Relaxed surfaces of Tb7FeI12 (R-3)

Miller indices refer to the conventional cell with roughly a = 15.6 Å, c = 10.9 Å. A slab's termination, or an adsorbate's site, needn't be the most stable one. Unless it was free, the lattice is the bulk crystal's, which may come from another functional.

A (11-20) slab (2 Fe, 24 I and 14 Tb atoms, net moment 2 μB), relaxed in r2SCAN+rVV10:
40
Lattice="9.5952 0 0 1.5535 19.8028 0 0 0 23.8721" pbc="T T F"
I 8.599 5.262 7.749
I 4.578 15.163 7.749
I 4.704 3.623 8.927
I 10.279 13.525 8.927
I 5.623 8.008 9.5
I 1.602 17.91 9.5
Tb 7.567 3.392 9.942
Tb 3.546 13.294 9.942
I 0.9 2.168 10.136
I 6.474 12.069 10.136
Tb 8.421 6.75 10.376
Tb 4.4 16.651 10.376
I 1.912 6.418 10.714
I 7.487 16.319 10.714
I 6.671 0.625 11.336
Tb 5.017 5.443 11.35
I 2.65 10.526 11.336
Tb 10.591 15.344 11.35
Fe 7.557 4.866 11.936
Tb 5.547 9.817 11.936
Fe 3.537 14.768 11.936
Tb 11.121 19.718 11.936
Tb 0.503 4.29 12.523
I 8.444 9.107 12.536
Tb 6.077 14.191 12.523
I 4.423 19.009 12.536
I 3.607 3.315 13.158
I 9.182 13.216 13.158
Tb 6.694 2.983 13.496
Tb 2.673 12.884 13.496
I 4.62 7.564 13.736
I 10.194 17.466 13.736
Tb 7.548 6.34 13.93
Tb 3.527 16.241 13.93
I 9.492 1.724 14.372
I 5.471 11.625 14.372
I 0.815 6.109 14.945
I 6.39 16.01 14.945
I 6.515 4.47 16.123
I 2.495 14.372 16.123

A (11-20) slab with CO added as an adsorbate (1 C, 2 Fe, 24 I, 1 O and 14 Tb atoms, net moment 2 μB), relaxed in r2SCAN+rVV10 with the first 26 atoms held:
42
Lattice="9.5952 0 0 1.5535 19.8028 0 0 0 23.8721" pbc="T T F"
I 8.599 5.262 6.499
I 4.578 15.163 6.499
I 4.705 3.623 7.677
I 10.279 13.524 7.677
I 5.623 8.008 8.25
I 1.602 17.91 8.25
Tb 7.567 3.392 8.693
Tb 3.546 13.294 8.693
I 0.9 2.168 8.886
I 6.474 12.069 8.886
Tb 8.421 6.75 9.126
Tb 4.4 16.651 9.126
I 1.912 6.417 9.464
I 7.487 16.319 9.464
I 6.671 0.625 10.086
Tb 5.017 5.443 10.099
I 2.65 10.526 10.086
Tb 10.591 15.344 10.099
Fe 7.557 4.866 10.686
Tb 5.547 9.817 10.686
Fe 3.537 14.768 10.686
Tb 11.121 19.718 10.686
Tb 0.503 4.29 11.273
I 8.444 9.107 11.286
Tb 6.077 14.191 11.273
I 4.423 19.009 11.286
I 3.609 3.313 11.905
I 9.182 13.214 11.902
Tb 6.696 2.981 12.246
Tb 2.674 12.879 12.246
I 4.619 7.563 12.486
I 10.168 17.465 12.469
Tb 7.547 6.34 12.678
Tb 3.519 16.283 12.716
I 9.495 1.719 13.126
I 5.472 11.622 13.124
I 0.814 6.108 13.694
I 6.415 15.984 13.696
C 3.509 17.875 14.77
I 6.516 4.469 14.872
I 2.482 14.336 14.876
O 3.544 18.59 15.643
